Relaxed structures: Ibam SiS2(010) on C2/c Ba2ZnO3(001)

2 cells of SiS2(010) on 2 of Ba2ZnO3(001), with [100] along [100]; the film is strained by +4.0% and +2.5% in the plane and −4.6% along its normal. The learned potential PET-MAD placed the film on the substrate, for up to three pairs of terminations. DFT then relaxed up to 6 Å on each side of the interface, with the rest of the substrate held and the rest of the film rigid, and the same atoms of each slab alone.

The interface (24 Ba, 36 O, 32 S, 16 Si and 12 Zn atoms), relaxed in r2SCAN+rVV10:
120
Lattice="5.8028 0 0 0 11.3282 0 0 0 50.4" pbc="T T F"
O 0.705 4.355 7.135
O 3.606 10.02 7.135
Ba 3.178 4.28 7.45
Ba 0.277 9.944 7.45
O 2.915 1.947 8.299
O 0.014 7.611 8.299
Zn 3.253 0.021 8.468
Ba 0.329 2.322 8.51
Zn 0.351 5.685 8.468
Ba 3.23 7.986 8.51
O 4.865 4.572 9.627
O 2.006 5.615 9.594
O 1.963 10.236 9.627
O 4.907 11.279 9.594
Zn 3.605 5.649 10.712
Zn 0.703 11.313 10.712
Ba 3.586 2.306 10.897
Ba 0.684 7.97 10.897
O 0.955 1.919 11.11
O 3.857 7.583 11.11
Ba 0.692 4.479 11.819
Ba 3.593 10.143 11.819
O 3.439 4.546 12.354
O 0.537 10.21 12.354
O 3.748 1.118 13.216
O 0.846 6.782 13.216
Ba 0.7 1.177 13.728
Ba 3.602 6.841 13.728
O 0.402 3.725 14.451
O 3.303 9.389 14.451
Ba 3.605 3.339 14.699
Ba 0.704 9.003 14.699
Zn 0.693 5.641 14.832
Zn 3.594 11.305 14.832
O 2.332 1.077 15.919
O 2.332 5.631 15.919
O 5.234 6.741 15.919
O 5.234 11.295 15.919
Zn 3.972 5.641 17.005
Zn 1.07 11.305 17.005
Ba 1.06 3.339 17.138
Ba 3.961 9.003 17.138
O 4.263 3.725 17.386
O 1.361 9.389 17.386
Ba 3.964 1.177 18.109
Ba 1.063 6.841 18.109
O 0.917 1.118 18.621
O 3.818 6.782 18.621
O 1.226 4.546 19.483
O 4.127 10.21 19.483
Ba 3.978 4.494 20.02
Ba 1.079 10.157 20.021
O 3.711 1.938 20.732
O 0.812 7.591 20.725
Ba 3.982 7.973 20.938
Ba 1.085 2.305 20.952
Zn 3.972 0.004 21.117
Zn 1.062 5.655 21.119
O 5.579 0.003 22.236
O 5.611 4.577 22.231
O 2.672 5.609 22.228
O 2.717 10.246 22.202
Ba 4.324 2.337 23.336
Ba 1.435 7.951 23.331
Zn 1.426 0.029 23.383
Zn 4.31 5.714 23.385
O 1.757 1.956 23.545
O 4.652 7.634 23.503
Ba 4.375 9.964 24.339
Ba 1.458 4.293 24.374
O 3.941 4.409 24.739
O 1.127 9.982 24.685
S 3.768 2.58 27.066
S 3.577 8.257 27.266
S 0.097 11.075 27.286
S 0.255 5.482 27.39
Si 4.788 4.007 28.297
Si 4.729 1.172 28.385
Si 4.748 6.851 28.386
Si 4.706 9.697 28.412
S 3.532 5.387 29.36
S 0.06 2.604 29.513
S 3.492 11.111 29.465
S 0.037 8.277 29.551
S 2.967 2.599 31.844
S 0.603 5.431 31.842
S 2.967 8.264 31.844
S 0.603 11.095 31.842
Si 1.783 1.184 32.931
Si 1.784 4.014 32.932
Si 1.783 6.848 32.931
Si 1.784 9.678 32.932
S 0.601 2.599 34.019
S 2.961 5.432 34.024
S 0.601 8.264 34.019
S 2.961 11.096 34.024
S 3.505 2.599 36.371
S 0.065 5.431 36.373
S 3.505 8.263 36.371
S 0.065 11.096 36.373
Si 4.685 1.182 37.461
Si 4.685 4.016 37.46
Si 4.685 6.846 37.461
Si 4.685 9.68 37.46
S 3.503 5.431 38.548
S 3.503 11.096 38.548
S 0.059 2.6 38.553
S 0.059 8.264 38.553
S 2.944 2.599 40.987
S 0.62 5.43 40.987
S 2.944 8.263 40.987
S 0.62 11.094 40.987
Si 1.781 1.183 42.099
Si 1.782 4.013 42.1
Si 1.781 6.847 42.099
Si 1.782 9.677 42.1
S 0.634 2.598 43.227
S 2.929 5.431 43.226
S 0.634 8.262 43.227
S 2.929 11.095 43.226

The strained slab of Ibam SiS2(010) alone (32 S and 16 Si atoms), relaxed in r2SCAN+rVV10:
48
Lattice="5.8028 0 0 0 11.3282 0 0 0 30.24" pbc="T T F"
S 3.551 2.599 7.091
S 0.043 5.432 7.092
S 3.551 8.263 7.092
S 0.043 11.097 7.094
Si 4.697 1.183 8.22
Si 4.699 4.013 8.219
Si 4.698 6.846 8.221
Si 4.7 9.678 8.22
S 0.058 2.599 9.332
S 3.537 5.429 9.331
S 0.056 8.263 9.334
S 3.537 11.093 9.331
S 2.977 2.6 11.767
S 0.613 5.431 11.765
S 2.977 8.264 11.767
S 0.613 11.095 11.765
Si 1.794 1.184 12.854
Si 1.794 4.014 12.855
Si 1.794 6.848 12.854
Si 1.794 9.678 12.855
S 0.611 2.6 13.942
S 2.971 5.433 13.946
S 0.611 8.264 13.942
S 2.971 11.097 13.946
S 3.515 2.599 16.294
S 0.075 5.432 16.296
S 3.515 8.263 16.294
S 0.075 11.096 16.296
Si 4.696 1.182 17.384
Si 4.695 4.016 17.383
Si 4.696 6.846 17.384
Si 4.695 9.68 17.383
S 0.069 2.6 18.476
S 3.513 5.432 18.471
S 0.069 8.265 18.476
S 3.513 11.096 18.471
S 2.954 2.599 20.909
S 0.63 5.43 20.91
S 2.954 8.263 20.909
S 0.63 11.094 20.91
Si 1.791 1.183 22.022
Si 1.792 4.013 22.023
Si 1.791 6.847 22.022
Si 1.792 9.678 22.023
S 0.644 2.599 23.15
S 2.939 5.432 23.149
S 0.644 8.263 23.15
S 2.939 11.096 23.149
